Relaxed structures from a DFT study of interstitial H in amorphous In-Ga-Zn oxide (In:Ga:Zn = 2:1:3)

They can include metastable forms and reference structures, such as a clean host or a free molecule. Learned potentials proposed many of the starting structures, and made any amorphous part.

A periodic cell (Ga12HIn24O90Zn36, charge -1), relaxed in HSE06:
163
Lattice="12.5601 0 0 0 12.5601 0 0 0 12.5601" pbc="T T T"
O 3.143 0.617 0.059
O 12.516 1.389 0.272
O 0.895 11.027 0.306
O 5.689 2.198 0.384
In 8.46 2.595 0.386
Zn 2.864 8.323 0.439
In 9.167 9.665 0.393
Zn 10.676 5.005 0.491
Ga 6.069 0.423 0.605
O 8.793 4.835 0.558
In 3.589 2.586 0.953
O 7.794 0.652 1.063
Zn 12.266 7.779 1.055
O 7.067 9.916 1.132
O 10.235 11.631 1.07
O 10.195 1.769 1.346
In 3.094 11.294 1.316
O 1.515 3.203 1.418
O 3.735 4.919 1.503
O 6.659 6.541 1.549
O 11.914 5.936 1.551
In 1.643 5.393 1.713
O 1.631 7.529 1.731
Zn 12.115 11.17 1.788
O 5.22 11.903 1.817
Ga 9.154 0.218 2.225
Ga 7.725 5.169 2.243
Zn 7.366 8.185 2.237
O 9.276 8.735 2.241
In 12.446 2.064 2.307
O 7.907 3.291 2.38
O 12.203 9.273 2.393
Zn 5.011 5.958 2.482
O 3.376 9.545 2.642
Ga 6.428 10.829 2.821
O 2.595 12.533 2.835
O 4.392 2.317 2.894
O 12.252 0.111 2.968
Zn 10.976 5.65 3.235
O 9.039 6.01 3.162
Zn 6.161 3.048 3.348
O 8.03 11.599 3.347
Zn 4.334 0.433 3.424
O 11.414 3.675 3.361
Ga 10.682 8.88 3.403
In 1.532 9.005 3.416
Zn 9.498 3.023 3.674
O 6.238 4.957 3.721
O 6.433 9.188 3.735
O 1.733 4.881 3.822
O 9.515 1.042 3.867
Zn 2.941 3.246 3.875
O 1.266 2.147 4.101
O 4.252 6.851 4.059
Zn 4.515 8.825 4.089
O 11.037 7.306 4.303
Zn 10.902 12.298 4.344
O 10.553 10.388 4.424
O 5.549 11.933 4.422
In 1.338 0.029 4.514
O 1.047 10.563 4.603
Zn 2.525 6.303 4.811
Zn 8.701 10.278 4.772
O 7.067 2.388 4.934
In 7.385 0.325 5.117
In 0.255 3.715 5.06
In 8.749 6.435 5.124
O 1.607 7.925 5.25
O 9.35 4.281 5.315
O 4.106 3.528 5.445
In 5.17 5.531 5.534
O 8.69 8.513 5.674
Zn 12.312 7.458 5.759
O 12.057 12.412 5.88
O 2.87 0.263 6.015
O 4.61 9.226 6.061
Zn 8.498 2.781 6.246
O 12.389 5.558 6.195
O 6.845 6.674 6.165
Zn 12.511 10.497 6.189
O 7.583 11.023 6.198
Zn 4.692 11.941 6.211
In 6.69 8.927 6.316
Zn 5.695 2.786 6.36
Zn 3.031 2.229 6.535
O 11.549 2.779 6.464
O 8.922 0.916 6.568
O 3.348 6.268 6.722
O 5.859 0.955 6.751
Zn 10.834 1.03 6.783
O 1.522 3.479 6.796
O 11.659 8.854 6.956
In 10.659 4.545 7.121
O 9.489 6.294 7.165
In 2.903 8.496 7.15
Zn 9.84 8.277 7.283
O 5.806 4.472 7.405
O 1.592 10.183 7.531
In 1.436 5.397 7.65
Zn 8.382 11.928 7.728
In 7.638 5.438 7.857
O 8.748 3.645 8.034
In 2.399 12.114 8.126
O 4.579 11.67 8.22
O 7.041 9.345 8.335
O 0.422 0.268 8.441
O 2.766 1.696 8.35
In 0.479 2.379 8.357
Zn 4.336 5.644 8.541
O 1.41 7.351 8.5
Zn 0.306 8.957 8.518
O 10.142 11.472 8.521
Zn 5.753 0.73 8.638
O 12.106 4.367 8.747
O 10.788 1.676 8.862
Zn 5.343 10.051 8.915
O 3.686 9.012 9.101
O 7.64 0.44 9.191
O 9.486 8.525 9.211
Ga 11.422 0.009 9.327
O 2.625 4.882 9.306
H 6.198 6.58 9.421
O 7.2 6.638 9.495
In 8.866 2.162 9.574
Zn 3.092 2.934 9.812
Ga 10.127 10.154 9.76
O 11.94 9.878 9.912
O 5.036 1.845 10.043
Ga 7.665 8.54 9.97
Zn 4.616 7.571 10.095
Ga 11.242 4.992 10.24
O 9.521 5.576 10.253
O 2.601 11.819 10.286
O 1.212 2.177 10.437
O 12.02 6.618 10.613
In 1.594 6.676 10.591
Zn 2.871 9.911 10.617
O 5.98 8.988 10.671
Zn 10.293 7.474 10.802
Zn 4.216 0.273 10.942
O 7.657 3.096 11.034
O 8.829 10.503 11.032
Zn 7.916 12.233 10.978
O 11.739 12.174 11.089
Ga 5.726 3.105 11.268
O 9.338 1.058 11.384
O 1.457 8.729 11.383
O 5.902 4.957 11.515
In 7.806 5.731 11.492
In 1.239 0.278 11.558
O 3.712 3.448 11.611
O 3.501 7.077 11.613
O 8.476 7.83 11.636
Ga 0.017 9.856 11.647
O 5.991 12.006 11.587
O 11.296 3.838 11.679
In 0.727 3.367 11.997
Zn 4.059 5.325 12.128
O 1.444 5.288 12.157
Zn 5.767 10.031 12.265
O 11.156 8.864 12.361
O 3.796 9.978 12.417
Ga 10.798 0.614 12.454

A periodic cell (Ga12HIn24O90Zn36, charge -1), relaxed in HSE06:
163
Lattice="12.5601 0 0 0 12.5601 0 0 0 12.5601" pbc="T T T"
O 3.126 0.622 0.067
O 12.507 1.409 0.261
In 8.477 2.642 0.342
Zn 2.869 8.295 0.328
O 0.913 11.039 0.331
O 5.64 2.257 0.398
In 9.206 9.774 0.432
O 8.768 4.915 0.496
Zn 10.659 5.111 0.477
Ga 6.045 0.491 0.582
O 7.775 0.699 1.031
In 3.557 2.6 0.962
Zn 12.309 7.851 1.099
O 7.127 10.008 1.137
O 10.246 11.672 1.094
O 10.18 1.799 1.32
In 3.066 11.284 1.298
O 1.49 3.254 1.364
O 3.699 5.008 1.465
O 6.688 6.626 1.452
O 11.921 5.992 1.557
In 1.622 5.423 1.714
O 1.673 7.571 1.692
Zn 12.136 11.201 1.8
O 5.189 11.935 1.761
Ga 9.119 0.284 2.211
Ga 7.724 5.222 2.203
Zn 7.377 8.251 2.205
In 12.522 2.059 2.311
O 7.948 3.331 2.349
O 9.301 8.776 2.254
Zn 4.997 6.079 2.362
O 12.23 9.317 2.459
O 3.386 9.614 2.693
Ga 6.429 10.935 2.806
O 4.373 2.352 2.918
O 2.528 12.495 2.853
O 12.223 0.127 3.008
Zn 10.975 5.664 3.247
O 9.03 6.011 3.199
Zn 6.2 3.05 3.327
O 11.522 3.695 3.317
Zn 4.262 0.45 3.41
Ga 10.694 8.882 3.428
O 8.048 11.655 3.353
O 6.188 4.985 3.509
In 1.576 9.051 3.476
Zn 9.589 3.054 3.57
O 6.492 9.274 3.686
O 9.489 1.118 3.842
O 1.817 4.908 3.839
Zn 3.018 3.3 3.966
O 4.328 6.967 4.044
O 1.336 2.15 4.12
Zn 4.583 8.977 4.134
O 11.091 7.319 4.306
O 5.547 11.987 4.345
Zn 10.783 12.338 4.325
O 10.442 10.362 4.508
In 1.288 0.004 4.573
Zn 8.513 10.099 4.673
O 0.959 10.537 4.713
Zn 2.611 6.329 4.833
O 7.002 2.445 4.985
In 0.302 3.715 5.063
In 7.303 0.35 5.16
In 8.764 6.27 5.22
O 9.569 4.192 5.25
O 1.671 7.918 5.285
In 5.267 5.589 5.369
O 4.214 3.647 5.56
Zn 12.368 7.445 5.759
O 8.524 8.372 5.76
Zn 12.038 10.459 5.949
O 11.936 12.416 5.864
O 2.848 0.245 6.028
O 4.483 9.685 6.002
O 7.525 10.993 6.147
Zn 8.512 2.811 6.161
O 12.405 5.541 6.183
O 7.081 5.658 6.226
Zn 4.613 11.762 6.178
Zn 3.086 2.184 6.538
O 11.677 2.716 6.525
Zn 5.775 2.846 6.545
O 8.842 0.889 6.568
In 6.631 9.104 6.593
O 5.707 0.927 6.715
O 3.494 6.297 6.744
Zn 10.743 1.037 6.814
O 1.612 3.525 6.79
H 5.793 7.604 6.9
O 11.63 8.837 6.936
In 10.678 4.476 7.118
O 9.551 6.229 7.237
In 3.067 8.528 7.171
Zn 9.824 8.177 7.285
In 1.347 5.396 7.702
O 1.816 10.095 7.781
Zn 8.304 11.806 7.763
O 8.798 3.549 7.972
O 5.842 4.14 8.057
Zn 4.225 5.045 8.181
In 2.41 12.09 8.159
In 0.483 2.342 8.313
In 7.689 5.364 8.256
O 0.431 0.223 8.439
O 2.72 1.684 8.35
Zn 0.34 9.026 8.438
O 4.574 11.673 8.363
O 1.365 7.318 8.529
O 7.253 9.774 8.528
O 10.15 11.47 8.479
Zn 5.728 0.747 8.619
O 12.085 4.385 8.781
O 10.795 1.646 8.864
O 3.977 8.766 9.107
Zn 5.431 10.17 9.148
O 7.609 0.427 9.176
O 9.51 8.481 9.224
O 2.678 4.867 9.275
Ga 11.433 12.544 9.327
In 8.84 2.128 9.537
O 6.854 6.85 9.582
Ga 10.111 10.15 9.704
Zn 3.072 2.855 9.847
O 11.915 9.815 9.895
O 9.212 5.381 10.027
Ga 7.707 8.57 9.99
O 4.973 1.81 10.063
Ga 11.012 5.002 10.17
Zn 5.029 7.521 10.261
O 2.581 11.743 10.329
O 1.163 2.191 10.429
Zn 2.941 9.799 10.468
In 1.524 6.715 10.569
O 11.863 6.56 10.658
O 6.09 9.125 10.786
Zn 4.201 0.207 10.927
Zn 10.377 7.666 10.927
O 7.598 3.006 11.025
Zn 7.915 12.228 10.961
O 8.909 10.538 11.053
O 11.771 12.13 11.096
Ga 5.697 3.102 11.234
O 9.366 1.044 11.349
O 1.462 8.744 11.33
O 3.56 7.059 11.444
O 5.832 4.965 11.47
In 7.693 5.861 11.49
In 1.251 0.297 11.559
O 3.649 3.431 11.613
Ga 0.043 9.935 11.608
O 5.992 12.043 11.585
O 11.192 3.9 11.656
O 8.559 7.845 11.655
In 0.635 3.421 11.951
O 1.432 5.331 12.112
Zn 3.95 5.296 12.074
Ga 10.798 0.623 12.446
O 11.216 8.938 12.405
O 3.792 9.953 12.396
Zn 5.754 10.13 12.362

A periodic cell (Ga12HIn24O90Zn36, charge -1), relaxed in r2SCAN:
163
Lattice="12.5601 0 0 0 12.5601 0 0 0 12.5601" pbc="T T T"
O 3.162 0.633 0.025
O 0.011 1.402 0.207
Zn 10.974 5.315 0.223
O 0.953 11.075 0.237
In 8.647 2.703 0.341
O 9.049 5.053 0.432
Zn 2.929 8.295 0.382
In 9.213 9.729 0.372
O 5.661 2.264 0.464
Ga 6.129 0.509 0.621
In 3.565 2.564 0.99
O 10.266 11.663 1.009
O 7.824 0.829 1.127
Zn 12.369 7.867 1.08
O 7.115 9.943 1.132
O 10.293 1.774 1.334
In 3.098 11.317 1.3
O 1.5 3.241 1.425
O 3.804 4.977 1.633
O 12.034 6.009 1.589
O 6.762 6.544 1.639
O 1.736 7.589 1.735
Zn 12.188 11.273 1.698
In 1.675 5.432 1.779
O 5.237 11.944 1.77
Ga 8.104 5.342 2.044
Ga 9.187 0.233 2.182
O 9.346 8.797 2.245
In 12.412 2.108 2.284
O 8.005 3.5 2.294
Zn 7.437 8.239 2.255
O 12.304 9.429 2.321
Zn 5.155 5.937 2.661
O 3.416 9.649 2.732
O 2.62 0.039 2.829
Ga 6.417 10.853 2.803
O 12.27 0.137 2.962
O 4.445 2.391 2.959
Zn 6.264 3.235 3.209
Zn 11.075 5.704 3.276
O 9.164 6.113 3.288
Ga 10.809 8.922 3.338
O 8.098 11.546 3.267
Zn 4.381 0.465 3.418
O 11.389 3.708 3.416
In 1.564 9.04 3.463
O 6.474 9.196 3.709
O 9.502 1.051 3.848
Zn 9.468 3.031 3.755
Zn 2.938 3.259 3.88
O 1.749 4.896 3.888
O 1.28 2.155 4.122
O 6.364 5.063 4.094
O 11.524 7.424 4.071
Zn 4.562 8.858 4.112
O 4.299 6.879 4.178
O 5.582 11.88 4.349
Zn 10.881 12.313 4.285
In 1.355 0.028 4.536
O 10.563 10.369 4.469
Zn 8.649 10.077 4.604
O 7.018 2.265 4.701
O 1.008 10.566 4.703
Zn 2.545 6.329 4.834
In 7.481 0.25 5.024
In 0.265 3.705 5.084
In 8.239 6.158 5.144
O 9.125 4.163 5.344
O 1.712 7.965 5.341
O 3.988 3.576 5.544
O 8.603 8.34 5.56
Zn 5.449 2.417 5.838
In 5.089 5.504 5.774
Zn 12.384 7.472 5.768
O 11.958 12.443 5.883
O 2.914 0.249 6.009
Zn 12.118 10.48 5.971
O 4.661 9.405 6.067
O 7.678 10.95 6.107
O 12.323 5.554 6.156
Zn 4.74 11.717 6.17
Zn 8.086 2.834 6.394
O 11.507 2.761 6.44
In 6.723 8.948 6.421
O 8.775 0.99 6.603
Zn 2.956 2.192 6.629
O 6.654 6.7 6.558
O 5.887 0.804 6.656
Zn 10.661 1.057 6.689
O 1.469 3.427 6.939
O 3.306 6.26 6.872
O 11.609 8.851 6.917
In 10.522 4.509 7.002
O 6.281 4.014 7.146
O 9.383 6.257 7.088
Zn 9.801 8.175 7.157
In 2.983 8.519 7.161
In 1.26 5.407 7.706
O 1.763 10.143 7.698
Zn 8.291 11.878 7.706
H 5.795 3.739 7.944
O 8.78 3.653 8.12
In 2.488 12.106 8.127
O 4.639 11.605 8.22
In 7.765 5.577 8.296
O 3.187 1.609 8.415
In 0.24 2.41 8.375
Zn 0.329 9.042 8.426
O 7.167 9.531 8.393
O 10.156 11.444 8.39
O 0.525 0.298 8.45
Zn 5.638 0.8 8.556
O 1.23 7.322 8.595
O 11.944 4.438 8.699
Zn 4.07 5.597 8.713
O 10.786 1.604 8.834
Zn 5.396 10.077 9.027
O 3.893 8.728 9.111
O 7.593 0.423 9.154
O 9.521 8.443 9.165
Ga 11.476 12.478 9.218
O 2.404 4.899 9.425
In 8.834 2.119 9.564
Ga 10.114 10.122 9.626
O 6.879 6.847 9.705
Zn 3.096 2.92 9.826
O 11.928 9.864 9.86
O 9.279 5.598 10.023
Ga 7.701 8.606 10.005
O 5.186 1.865 10.115
Ga 10.978 4.932 10.16
Zn 5.007 7.471 10.234
O 1.213 2.224 10.349
O 2.706 11.749 10.288
Zn 2.974 9.798 10.522
In 1.527 6.672 10.632
O 6.039 9.149 10.733
Zn 4.287 0.287 10.929
Zn 10.324 7.598 10.861
O 8.855 10.494 10.946
Zn 7.902 12.205 10.915
O 11.802 6.412 10.978
O 11.779 12.163 11.018
O 7.7 3.171 11.072
Ga 5.761 3.148 11.347
O 9.336 1.042 11.376
O 1.473 8.72 11.351
In 1.296 0.291 11.459
In 7.735 5.862 11.513
O 3.591 7.049 11.529
O 3.682 3.459 11.631
O 11.202 3.766 11.597
Ga 0.052 9.91 11.588
O 6.047 12.053 11.626
O 5.888 4.981 11.702
O 8.543 7.903 11.688
In 0.705 3.398 11.954
O 1.485 5.308 12.211
Zn 4.011 5.316 12.234
Zn 5.766 10.125 12.34
Ga 10.852 0.625 12.376
O 11.219 8.911 12.354
O 3.809 9.959 12.413

A periodic cell (Ga12HIn24O90Zn36, charge -1), relaxed in HSE06:
163
Lattice="12.5601 0 0 0 12.5601 0 0 0 12.5601" pbc="T T T"
O 3.146 0.625 0.039
O 0.012 1.403 0.218
Zn 10.984 5.333 0.205
O 0.943 11.061 0.226
In 8.651 2.708 0.34
O 9.053 5.076 0.426
Zn 2.921 8.281 0.37
In 9.216 9.732 0.37
O 5.646 2.251 0.462
Ga 6.134 0.507 0.62
In 3.559 2.557 0.979
O 10.264 11.675 1.012
O 7.827 0.838 1.112
Zn 12.374 7.86 1.099
O 7.126 9.957 1.129
O 10.291 1.789 1.317
In 3.11 11.307 1.31
O 1.504 3.236 1.42
O 3.795 4.999 1.638
O 12.034 6.002 1.597
O 6.762 6.553 1.665
O 1.738 7.585 1.742
Zn 12.185 11.271 1.693
In 1.675 5.43 1.772
O 5.244 11.945 1.771
Ga 8.106 5.353 2.033
Ga 9.182 0.247 2.173
Zn 7.434 8.258 2.249
O 9.352 8.794 2.228
In 12.418 2.111 2.289
O 8.007 3.514 2.272
O 12.305 9.426 2.333
Zn 5.154 5.939 2.678
O 3.405 9.648 2.748
O 2.619 0.006 2.838
Ga 6.419 10.864 2.808
O 4.427 2.395 2.941
O 12.282 0.144 2.95
Zn 6.269 3.231 3.193
Zn 11.068 5.704 3.274
O 9.15 6.093 3.304
Ga 10.801 8.922 3.334
O 8.087 11.568 3.275
Zn 4.377 0.47 3.404
O 11.403 3.7 3.422
In 1.561 9.055 3.468
O 6.467 9.212 3.699
O 9.523 1.053 3.825
Zn 9.471 3.032 3.752
Zn 2.931 3.268 3.88
O 1.737 4.901 3.88
O 1.274 2.154 4.13
O 6.344 5.045 4.101
O 11.494 7.426 4.08
Zn 4.563 8.851 4.125
O 4.305 6.871 4.196
Zn 10.89 12.313 4.266
O 5.57 11.888 4.355
In 1.353 0.028 4.537
O 10.543 10.368 4.454
Zn 8.635 10.085 4.622
O 7.025 2.237 4.663
O 0.989 10.577 4.693
Zn 2.542 6.333 4.836
In 7.464 0.243 5.029
In 0.269 3.704 5.091
In 8.232 6.14 5.151
O 1.708 7.978 5.322
O 9.128 4.161 5.351
O 3.975 3.565 5.548
O 8.584 8.335 5.566
Zn 5.471 2.439 5.808
In 5.082 5.502 5.782
Zn 12.39 7.469 5.756
Zn 12.092 10.48 5.949
O 11.944 12.444 5.872
O 2.891 0.249 6.02
O 4.669 9.353 6.087
O 7.668 10.955 6.119
O 12.335 5.55 6.165
Zn 4.728 11.765 6.18
Zn 8.092 2.832 6.392
O 11.506 2.783 6.44
In 6.721 8.931 6.424
O 6.661 6.68 6.549
O 8.783 0.991 6.573
Zn 2.948 2.195 6.648
O 5.884 0.828 6.657
Zn 10.674 1.077 6.685
O 3.271 6.257 6.852
O 11.609 8.85 6.912
O 1.456 3.426 6.957
In 10.521 4.513 7.007
O 6.332 3.98 7.055
O 9.376 6.25 7.091
Zn 9.799 8.171 7.159
In 2.99 8.496 7.177
In 1.273 5.412 7.707
O 1.792 10.127 7.725
Zn 8.315 11.911 7.696
H 5.843 3.786 7.871
O 8.78 3.66 8.136
In 2.479 12.107 8.139
O 4.631 11.611 8.223
In 7.761 5.577 8.293
O 0.52 0.321 8.432
O 3.191 1.596 8.426
In 0.235 2.427 8.389
Zn 0.329 9.043 8.423
O 7.153 9.491 8.383
O 10.163 11.457 8.413
Zn 5.629 0.813 8.558
O 1.214 7.312 8.61
O 11.932 4.441 8.698
Zn 4.12 5.436 8.701
O 10.784 1.62 8.827
Zn 5.394 10.068 9.002
O 7.602 0.443 9.149
O 3.898 8.724 9.119
O 9.521 8.467 9.17
Ga 11.481 12.504 9.219
O 2.382 4.9 9.429
In 8.838 2.128 9.569
Ga 10.121 10.138 9.646
O 6.882 6.836 9.708
Zn 3.095 2.91 9.84
O 11.932 9.866 9.875
O 9.278 5.596 10.02
Ga 7.696 8.589 9.995
O 5.181 1.855 10.137
Ga 10.977 4.937 10.159
Zn 5.009 7.488 10.247
O 2.689 11.75 10.297
O 1.21 2.22 10.364
Zn 2.965 9.797 10.522
In 1.546 6.647 10.627
O 6.052 9.161 10.728
Zn 4.276 0.283 10.945
Zn 10.32 7.608 10.855
Zn 7.909 12.218 10.909
O 11.785 6.412 10.986
O 8.879 10.514 10.968
O 11.787 12.197 11.009
O 7.706 3.154 11.084
O 1.478 8.695 11.35
O 9.346 1.052 11.366
Ga 5.767 3.143 11.354
In 1.288 0.285 11.477
In 7.75 5.86 11.5
O 3.595 7.029 11.525
O 3.69 3.464 11.643
O 11.215 3.774 11.59
Ga 0.061 9.878 11.594
O 6.05 12.057 11.63
O 5.925 4.968 11.735
O 8.538 7.905 11.678
In 0.7 3.392 11.959
O 1.453 5.304 12.213
Zn 4.051 5.314 12.252
Zn 5.773 10.132 12.333
Ga 10.852 0.636 12.374
O 11.22 8.907 12.364
O 3.808 9.954 12.428
